Relaxed structures: Fm-3m Cu(100) on Ia-3 AgSbF6(110)

19 cells of Cu(100) on 2 of AgSbF6(110), with [01-2] along [1-1-1]; the film is strained by +4.6% and +2.6% in the plane and −5.5% along its normal. The learned potential PET-MAD placed the film on the substrate, for up to three pairs of terminations. DFT then relaxed up to 6 Å on each side of the interface, with the rest of the substrate held and the rest of the film rigid, and the same atoms of each slab alone.

The interface (Ag24Cu133F144Sb24), relaxed in r2SCAN+rVV10:
325
Lattice="8.3029 0 0 2.7677 15.6562 0 0 0 46.08" pbc="T T F"
F 8.371 5.85 6.971
F 5.603 13.678 6.971
F 5.534 2.807 7.344
F 2.766 10.635 7.344
F 4.97 0.153 7.75
F 2.203 7.981 7.75
F 6.122 5.532 8.447
F 3.355 13.36 8.447
F 8.185 3.685 8.579
F 5.417 11.514 8.579
F 7.211 1.082 8.658
F 4.444 8.91 8.658
Sb 5.377 1.667 8.815
Sb 8.004 5.569 8.78
Sb 2.609 9.495 8.815
Sb 5.237 13.397 8.78
F 3.547 2.148 9.046
Ag 3.839 6.223 9.008
F 9.083 9.976 9.046
Ag 9.374 14.051 9.008
F 7.889 7.453 9.088
F 5.121 15.281 9.088
F 1.566 5.628 9.226
F 7.101 13.456 9.226
Ag 1.137 1.671 9.326
Ag 6.672 9.499 9.326
F 5.883 3.04 10.031
F 3.115 10.868 10.031
F 5.264 0.476 10.329
F 2.496 8.304 10.329
F 7.653 5.326 10.645
F 5.404 7.193 10.594
F 4.885 13.154 10.645
F 10.939 15.022 10.594
F 1.642 3.366 10.938
F 7.177 11.194 10.938
F 3.859 4.896 11.155
F 9.394 12.724 11.155
F 7.734 1.706 11.758
F 4.966 9.534 11.758
F 1.793 0.497 11.995
F 7.328 8.326 11.995
F 3.896 2.429 12.106
F 9.431 10.257 12.106
Ag 6.609 3.871 12.24
Ag 3.842 11.699 12.24
Sb 2.75 3.933 12.37
Sb 5.53 7.825 12.382
Sb 8.285 11.761 12.37
Sb 11.065 15.653 12.382
Ag 4.169 0.062 12.458
Ag 1.401 7.89 12.458
F 1.643 5.456 12.605
F 7.178 13.284 12.605
F 3.729 7.327 12.731
F 9.264 15.155 12.731
F 6.075 6.107 12.977
F 3.308 13.935 12.977
F 1.643 2.943 13.561
F 7.178 10.771 13.561
F 3.892 4.458 13.807
F 9.428 12.286 13.807
F 6.075 2.294 13.969
F 3.308 10.122 13.969
F 0.138 0.622 14.165
F 5.673 8.45 14.165
F 8.441 7.113 14.327
F 5.673 14.941 14.327
F 7.763 4.487 14.574
F 4.995 12.315 14.574
F 3.732 1.893 15.158
F 9.268 9.721 15.158
F 5.673 0.094 15.404
F 2.906 7.922 15.404
F 1.803 5.316 15.516
F 7.338 13.144 15.516
Ag 1.384 1.957 15.762
Sb 5.535 1.957 15.762
Ag 4.152 5.871 15.762
Sb 8.303 5.871 15.762
Sb 2.768 9.785 15.762
Ag 6.919 9.785 15.762
Sb 5.535 13.699 15.762
Ag 9.687 13.699 15.762
F 6.5 6.427 16.009
F 3.732 14.255 16.009
F 5.397 3.82 16.12
F 2.63 11.649 16.12
F 7.338 2.021 16.366
F 4.57 9.85 16.366
F 8.843 7.255 16.951
F 6.075 15.083 16.951
F 8.165 4.629 17.197
F 5.397 12.457 17.197
F 2.63 3.292 17.359
F 8.165 11.12 17.359
F 4.995 1.62 17.555
F 2.227 9.448 17.555
F 4.411 7.284 17.717
F 9.946 15.112 17.717
F 1.125 0.971 17.963
F 6.66 8.799 17.963
F 2.227 5.635 18.547
F 7.763 13.463 18.547
F 4.57 4.405 18.794
F 10.106 12.233 18.794
F 6.66 6.314 18.905
F 3.892 14.142 18.905
Sb 0 0 19.152
Ag 4.152 0 19.152
Sb 2.768 3.914 19.152
Ag 6.919 3.914 19.152
Ag 1.384 7.828 19.152
Sb 5.535 7.828 19.152
Ag 4.152 11.742 19.152
Sb 8.303 11.742 19.152
F 7.178 1.514 19.398
F 4.411 9.343 19.398
F 0.965 3.423 19.51
F 6.5 11.251 19.51
F 3.308 2.193 19.756
F 8.843 10.021 19.756
F 4.411 6.857 20.34
F 9.946 14.686 20.34
F 1.125 0.544 20.586
F 6.66 8.372 20.586
F 8.843 6.208 20.749
F 6.075 14.036 20.749
F 2.906 4.536 20.944
F 8.441 12.364 20.944
F 5.673 3.199 21.107
F 2.905 11.027 21.107
F 4.995 0.573 21.353
F 2.227 8.401 21.353
F 6.46 5.814 21.935
F 3.64 13.692 21.884
F 5.557 11.871 22.134
F 7.393 1.416 22.191
F 8.402 4.032 22.161
Ag 1.509 2.134 22.278
F 4.598 9.21 22.279
Ag 7.012 9.995 22.28
Sb 5.602 1.952 22.543
Sb 8.26 5.892 22.536
Ag 4.042 6.13 22.511
Sb 5.423 13.734 22.52
Ag 9.472 14.162 22.481
Sb 2.799 9.784 22.555
F 8.106 7.756 22.814
F 9.296 10.331 22.818
F 5.33 15.602 22.822
F 3.803 2.492 22.852
F 1.761 5.912 23.14
F 7.223 13.737 23.142
F 6.156 3.28 23.744
F 3.352 11.106 23.772
F 5.541 0.642 23.908
F 2.674 8.535 23.976
F 2.71 15.25 24.057
F 5.485 7.196 24.172
F 7.751 5.542 24.318
F 4.87 13.397 24.284
F 7.156 11.366 24.449
F 1.788 3.253 24.499
F 3.982 4.928 24.64
F 9.446 13.043 24.571
F 7.684 8.413 25.383
F 7.936 1.959 25.455
F 5.185 9.561 25.466
F 1.959 0.555 25.585
F 4.162 2.335 25.667
F 9.44 10.623 25.665
Sb 8.28 12.142 25.732
Sb 0.107 0.17 25.827
Sb 3.01 3.82 25.803
Sb 5.944 7.857 25.856
F 7.166 13.645 26.032
F 1.805 5.202 26.323
F 9.403 15.453 26.365
F 6.615 6.233 26.609
F 3.421 14.174 26.585
F 4.304 7.391 26.724
F 7.276 11.224 27.119
F 2.112 2.791 27.186
Ag 7.744 4.109 27.247
F 4.182 4.451 27.223
F 9.406 12.735 27.196
Ag 3.67 0.079 27.261
Ag 9.651 8.998 27.299
Ag 4.254 10.886 27.254
F 6.439 8.663 27.581
F 0.341 0.857 27.661
Cu 2.761 1.716 29.148
Cu 6.123 11.671 29.131
Cu 5.184 0.908 29.204
Cu 8.509 2.611 29.216
Cu 6.079 3.361 29.18
Cu 3.588 4.24 29.214
Cu 1.077 5.059 29.167
Cu 6.939 5.802 29.155
Cu 4.412 6.704 29.168
Cu 1.982 7.472 29.223
Cu 7.896 8.275 29.19
Cu 5.211 9.231 29.209
Cu 2.811 9.976 29.203
Cu 8.681 10.739 29.186
Cu 3.7 12.454 29.196
Cu 9.532 13.278 29.193
Cu 7.066 14.128 29.203
Cu 4.656 14.876 29.159
Cu 7.581 0.039 29.262
Cu 3.487 0.106 30.843
Cu 1.038 0.918 30.839
Cu 4.392 2.579 30.841
Cu 1.922 3.373 30.824
Cu 7.726 4.211 30.85
Cu 5.253 5.056 30.833
Cu 2.765 5.846 30.847
Cu 6.126 7.501 30.795
Cu 6.978 9.98 30.822
Cu 7.841 12.427 30.81
Cu 2.932 14.087 30.839
Cu 6.837 1.731 30.866
Cu 8.588 6.663 30.867
Cu 3.649 8.315 30.872
Cu 9.469 9.149 30.865
Cu 4.5 10.818 30.856
Cu 10.318 11.635 30.863
Cu 5.392 13.268 30.853
Cu 8.743 14.896 30.87
Cu 7.66 0.084 32.541
Cu 5.164 0.909 32.537
Cu 2.703 1.743 32.54
Cu 8.529 2.56 32.527
Cu 6.049 3.394 32.538
Cu 3.574 4.21 32.541
Cu 1.098 5.02 32.541
Cu 6.916 5.858 32.536
Cu 4.451 6.676 32.549
Cu 1.967 7.498 32.54
Cu 7.782 8.33 32.531
Cu 5.328 9.147 32.527
Cu 2.838 9.977 32.529
Cu 8.65 10.801 32.539
Cu 6.189 11.62 32.54
Cu 3.714 12.451 32.543
Cu 9.535 13.266 32.549
Cu 7.064 14.095 32.529
Cu 4.59 14.922 32.537
Cu 3.497 0.087 34.215
Cu 1.02 0.911 34.215
Cu 6.847 1.735 34.215
Cu 4.371 2.559 34.215
Cu 1.894 3.383 34.215
Cu 7.721 4.207 34.215
Cu 5.245 5.031 34.215
Cu 2.768 5.855 34.215
Cu 8.595 6.679 34.215
Cu 6.119 7.503 34.215
Cu 3.642 8.327 34.215
Cu 9.469 9.151 34.215
Cu 6.993 9.975 34.215
Cu 4.516 10.799 34.215
Cu 10.343 11.623 34.215
Cu 7.867 12.447 34.215
Cu 5.39 13.271 34.215
Cu 2.914 14.095 34.215
Cu 8.741 14.919 34.215
Cu 7.648 0.087 35.87
Cu 5.172 0.911 35.87
Cu 2.696 1.736 35.87
Cu 8.522 2.559 35.87
Cu 6.046 3.383 35.87
Cu 3.569 4.207 35.87
Cu 1.093 5.032 35.87
Cu 6.92 5.856 35.87
Cu 4.443 6.679 35.87
Cu 1.967 7.503 35.87
Cu 7.794 8.328 35.87
Cu 5.317 9.152 35.87
Cu 2.841 9.976 35.87
Cu 8.668 10.8 35.87
Cu 6.191 11.624 35.87
Cu 3.715 12.448 35.87
Cu 9.542 13.272 35.87
Cu 7.065 14.096 35.87
Cu 4.589 14.92 35.87
Cu 3.495 0.086 37.561
Cu 1.018 0.91 37.561
Cu 6.845 1.734 37.561
Cu 4.369 2.558 37.561
Cu 1.892 3.382 37.561
Cu 7.719 4.206 37.561
Cu 5.243 5.03 37.561
Cu 2.766 5.854 37.561
Cu 8.593 6.678 37.561
Cu 6.117 7.502 37.561
Cu 3.64 8.326 37.561
Cu 9.467 9.15 37.561
Cu 6.991 9.974 37.561
Cu 4.514 10.798 37.561
Cu 10.341 11.622 37.561
Cu 7.865 12.446 37.561
Cu 5.388 13.27 37.561
Cu 2.912 14.094 37.561
Cu 8.739 14.918 37.561
Cu 7.647 0.086 39.185
Cu 5.17 0.909 39.185
Cu 2.694 1.734 39.185
Cu 8.521 2.558 39.185
Cu 6.044 3.381 39.185
Cu 3.568 4.205 39.185
Cu 1.092 5.03 39.185
Cu 6.918 5.854 39.185
Cu 4.442 6.678 39.185
Cu 1.966 7.502 39.185
Cu 7.792 8.326 39.185
Cu 5.316 9.15 39.185
Cu 2.84 9.974 39.185
Cu 8.666 10.798 39.185
Cu 6.19 11.622 39.185
Cu 3.714 12.446 39.185
Cu 9.54 13.27 39.185
Cu 7.064 14.094 39.185
Cu 4.588 14.918 39.185

The strained slab of Fm-3m Cu(100) alone (Cu133), relaxed in r2SCAN+rVV10:
133
Lattice="8.3029 0 0 2.7677 15.6562 0 0 0 23.04" pbc="T T F"
Cu 7.648 0.09 6.509
Cu 5.172 0.914 6.508
Cu 2.696 1.739 6.508
Cu 8.521 2.563 6.508
Cu 6.045 3.387 6.508
Cu 3.57 4.211 6.508
Cu 1.094 5.034 6.508
Cu 6.919 5.858 6.507
Cu 4.443 6.682 6.508
Cu 1.967 7.506 6.508
Cu 7.793 8.331 6.507
Cu 5.317 9.154 6.508
Cu 2.84 9.979 6.508
Cu 8.668 10.803 6.508
Cu 6.192 11.626 6.508
Cu 3.715 12.451 6.508
Cu 9.542 13.274 6.508
Cu 7.065 14.098 6.508
Cu 4.589 14.922 6.509
Cu 3.497 0.091 8.145
Cu 1.02 0.915 8.144
Cu 6.847 1.739 8.145
Cu 4.371 2.562 8.145
Cu 1.894 3.387 8.144
Cu 7.72 4.211 8.145
Cu 5.245 5.035 8.145
Cu 2.768 5.859 8.145
Cu 8.594 6.683 8.144
Cu 6.119 7.506 8.144
Cu 3.642 8.331 8.144
Cu 9.468 9.155 8.145
Cu 6.993 9.979 8.144
Cu 4.516 10.802 8.144
Cu 10.343 11.627 8.145
Cu 7.867 12.45 8.145
Cu 5.39 13.274 8.145
Cu 2.914 14.099 8.145
Cu 8.74 14.922 8.145
Cu 7.649 0.091 9.843
Cu 5.172 0.914 9.843
Cu 2.696 1.739 9.843
Cu 8.523 2.563 9.843
Cu 6.046 3.386 9.843
Cu 3.569 4.211 9.843
Cu 1.093 5.035 9.843
Cu 6.92 5.859 9.843
Cu 4.444 6.683 9.843
Cu 1.967 7.507 9.843
Cu 7.794 8.331 9.843
Cu 5.318 9.155 9.843
Cu 2.841 9.979 9.843
Cu 8.668 10.803 9.843
Cu 6.192 11.626 9.843
Cu 3.716 12.451 9.843
Cu 9.542 13.275 9.843
Cu 7.065 14.098 9.843
Cu 4.59 14.923 9.843
Cu 3.497 0.091 11.521
Cu 1.021 0.915 11.521
Cu 6.848 1.739 11.521
Cu 4.371 2.563 11.521
Cu 1.895 3.387 11.521
Cu 7.721 4.211 11.521
Cu 5.245 5.035 11.521
Cu 2.769 5.859 11.521
Cu 8.595 6.683 11.521
Cu 6.119 7.507 11.521
Cu 3.643 8.331 11.521
Cu 9.469 9.155 11.521
Cu 6.993 9.979 11.521
Cu 4.517 10.803 11.521
Cu 10.343 11.627 11.521
Cu 7.867 12.451 11.521
Cu 5.391 13.275 11.521
Cu 2.914 14.099 11.521
Cu 8.741 14.923 11.521
Cu 7.648 0.091 13.176
Cu 5.172 0.915 13.176
Cu 2.696 1.739 13.176
Cu 8.522 2.563 13.176
Cu 6.046 3.387 13.176
Cu 3.57 4.211 13.176
Cu 1.093 5.035 13.176
Cu 6.92 5.859 13.176
Cu 4.444 6.683 13.176
Cu 1.967 7.507 13.176
Cu 7.794 8.331 13.176
Cu 5.318 9.155 13.176
Cu 2.841 9.979 13.176
Cu 8.668 10.803 13.176
Cu 6.192 11.627 13.176
Cu 3.716 12.451 13.176
Cu 9.542 13.275 13.176
Cu 7.066 14.099 13.176
Cu 4.59 14.923 13.176
Cu 3.495 0.09 14.867
Cu 1.019 0.914 14.867
Cu 6.845 1.738 14.867
Cu 4.369 2.562 14.867
Cu 1.893 3.386 14.867
Cu 7.719 4.21 14.867
Cu 5.243 5.034 14.867
Cu 2.767 5.858 14.867
Cu 8.593 6.682 14.867
Cu 6.117 7.506 14.867
Cu 3.641 8.33 14.867
Cu 9.467 9.154 14.867
Cu 6.991 9.978 14.867
Cu 4.515 10.802 14.867
Cu 10.341 11.626 14.867
Cu 7.865 12.45 14.867
Cu 5.389 13.274 14.867
Cu 2.912 14.098 14.867
Cu 8.739 14.922 14.867
Cu 7.647 0.089 16.491
Cu 5.171 0.913 16.491
Cu 2.694 1.737 16.491
Cu 8.521 2.561 16.491
Cu 6.045 3.385 16.491
Cu 3.568 4.209 16.491
Cu 1.092 5.033 16.491
Cu 6.919 5.857 16.491
Cu 4.442 6.681 16.491
Cu 1.966 7.505 16.491
Cu 7.793 8.329 16.491
Cu 5.316 9.153 16.491
Cu 2.84 9.977 16.491
Cu 8.667 10.801 16.491
Cu 6.191 11.625 16.491
Cu 3.714 12.449 16.491
Cu 9.541 13.273 16.491
Cu 7.065 14.097 16.491
Cu 4.588 14.921 16.491
